Relaxed structures: P-6m2 WN(0001) on C2/c ZrMo2O8(20-1)

7 cells of WN(0001) on 1 of ZrMo2O8(20-1), with [5-4-10] along [1-12]; the film is strained by +4.3% and +0.5% in the plane and −1.6% along its normal. The learned potential PET-MAD placed the film on the substrate, for up to three pairs of terminations. DFT then relaxed up to 6 Å on each side of the interface, with the rest of the substrate held and the rest of the film rigid, and the same atoms of each slab alone.

The interface (14 Mo, 28 N, 56 O, 28 W and 7 Zr atoms), relaxed in r2SCAN+rVV10:
133
Lattice="7.6354 0 0 -3.5977 6.7347 0 0 0 44.8" pbc="T T F"
O 0.929 1.634 7.202
O 3.979 4.65 7.75
O 0.951 5.08 8.012
O 6.562 0.326 8.489
Mo 2.72 5.354 8.666
Mo 0.837 1.684 8.878
Zr -0.742 5.107 9.1
O -0.652 3.045 9.211
O 2.068 2.796 9.3
O -2.042 6.686 9.447
O 3.27 5.142 10.386
O 0.58 5.867 10.406
O 4.703 1.836 10.818
O -0.061 1.362 10.879
O -1.761 4.481 10.877
Mo 6.156 2.631 11.126
Zr -3.094 6.199 11.609
Mo 0.744 6.066 12.2
O 2.475 0.007 12.288
O 2.492 6.571 12.494
O 0.6 4.526 12.828
O -1.344 2.558 12.895
O 4.366 4.685 13.067
O 0.554 0.717 13.618
O 2.455 2.802 13.575
O 4.185 0.552 13.769
Mo 2.316 1.175 14.003
Zr 6.149 1.076 14.417
Mo 4.445 4.477 14.83
O 3.015 5.831 15.065
O 4.871 2.706 15.215
O -1.821 5.365 15.259
O 2.537 1.204 15.767
O -0.185 1.964 15.831
O 0.575 4.537 16.339
O 5.116 0.462 16.383
O 3.375 4.071 16.533
Mo 1.944 5.426 16.767
Zr 3.838 2.092 17.181
Mo 0.036 1.992 17.595
O 5.803 2.616 17.829
O -0.103 0.366 18.023
O 1.798 2.451 17.98
O 2.024 5.217 18.531
O 3.668 0.526 18.595
O 3.893 3.292 19.147
O -1.841 5.377 19.104
O -0.111 3.127 19.297
Mo -1.98 3.751 19.532
Zr 1.853 3.651 19.946
Mo 3.747 0.317 20.359
O 2.317 1.672 20.594
O 0.575 5.282 20.744
O 5.116 1.206 20.788
O -0.139 0.368 21.14
O -1.778 3.81 21.295
O 3.129 4.328 21.442
O 0.726 3.004 21.945
Mo 1.043 1.155 22.026
O -1.029 6.57 22.01
Zr -0.481 4.656 22.771
Mo 3.161 4.219 23.194
O 3.096 2.571 23.602
O 4.815 4.894 23.554
O 1.569 5.066 23.603
O 0.713 0.701 23.697
O -1.055 3.221 24.147
O -0.543 5.817 24.66
O 5.755 0.696 25.041
Zr -2.438 6.07 25.283
Mo -0.869 2.097 25.544
O 3.231 5.106 25.653
Mo 1.208 5.7 25.707
O 0.879 3.729 25.845
O 0.759 1.183 26.007
O 3.76 0.591 26.723
O -2.149 4.708 26.949
W 3.486 4.885 27.61
W 1.032 3.871 27.729
W 5.979 2.949 27.829
W 0.535 1.116 27.95
W 5.358 0.287 28.001
W 3.24 2.167 27.998
W -0.851 6.046 28.003
N -0.512 4.297 29.347
N 2.253 5.289 29.314
N 6.563 1.473 29.366
N 1.61 2.469 29.378
N 4.326 3.472 29.354
N -2.587 6.344 29.427
N 3.766 0.561 29.453
W 5.404 0.188 30.743
W 3.266 2.192 30.727
W -1.629 3.099 30.721
W 1.13 4.072 30.709
W 3.896 5.043 30.668
W -0.97 5.966 30.72
W 0.535 1.201 30.774
N 6.502 1.481 32.146
N 1.638 2.466 32.143
N 4.383 3.413 32.143
N 2.279 5.336 32.136
N 3.735 0.527 32.181
N -0.494 4.384 32.161
N -2.598 6.293 32.164
W 5.389 0.221 33.555
W 0.512 1.183 33.555
W 3.27 2.145 33.555
W -1.607 3.107 33.555
W 1.152 4.069 33.555
W 3.91 5.032 33.555
W -0.967 5.994 33.555
N 3.739 0.526 34.883
N 6.497 1.489 34.883
N 1.62 2.451 34.883
N 4.379 3.413 34.883
N -0.498 4.375 34.883
N 2.26 5.337 34.883
N -2.617 6.299 34.883
W 5.3 0.156 36.444
W 0.422 1.118 36.444
W 3.181 2.08 36.444
W 5.939 3.043 36.444
W 1.062 4.005 36.444
W 3.82 4.967 36.444
W -1.057 5.929 36.444
N 3.634 0.454 37.532
N 6.392 1.416 37.532
N 1.515 2.378 37.532
N 4.273 3.34 37.532
N -0.604 4.302 37.532
N 2.155 5.264 37.532
N -2.722 6.226 37.532

The strained slab of P-6m2 WN(0001) alone (28 N and 28 W atoms), relaxed in r2SCAN+rVV10:
56
Lattice="7.6354 0 0 -3.5977 6.7347 0 0 0 23.04" pbc="T T F"
W 5.524 0.337 6.752
W 0.647 1.299 6.752
W 3.405 2.262 6.752
W -1.471 3.224 6.752
W 1.287 4.186 6.752
W 4.045 5.148 6.752
W -0.831 6.11 6.752
N 3.852 0.629 8.13
N 6.611 1.591 8.13
N 1.733 2.553 8.13
N 4.492 3.515 8.13
N -0.386 4.477 8.13
N 2.373 5.439 8.13
N -2.504 6.402 8.13
W 5.499 0.325 9.498
W 0.622 1.287 9.498
W 3.381 2.249 9.498
W -1.497 3.211 9.498
W 1.262 4.173 9.498
W 4.02 5.136 9.498
W -0.857 6.098 9.498
N 3.869 0.648 10.932
N 6.627 1.61 10.932
N 1.75 2.572 10.932
N 4.508 3.535 10.932
N -0.369 4.497 10.932
N 2.39 5.459 10.932
N -2.487 6.421 10.932
W 5.514 0.341 12.333
W 0.637 1.303 12.333
W 3.395 2.265 12.333
W -1.482 3.227 12.333
W 1.276 4.189 12.333
W 4.035 5.151 12.333
W -0.842 6.113 12.333
N 3.864 0.646 13.661
N 6.622 1.608 13.661
N 1.745 2.57 13.661
N 4.503 3.532 13.661
N -0.374 4.494 13.661
N 2.385 5.457 13.661
N -2.492 6.419 13.661
W 5.424 0.276 15.223
W 0.547 1.238 15.223
W 3.305 2.2 15.223
W -1.571 3.162 15.223
W 1.187 4.124 15.223
W 3.945 5.086 15.223
W -0.932 6.048 15.223
N 3.758 0.573 16.311
N 6.517 1.535 16.311
N 1.64 2.497 16.311
N 4.398 3.459 16.311
N -0.479 4.421 16.311
N 2.279 5.384 16.311
N -2.598 6.346 16.311
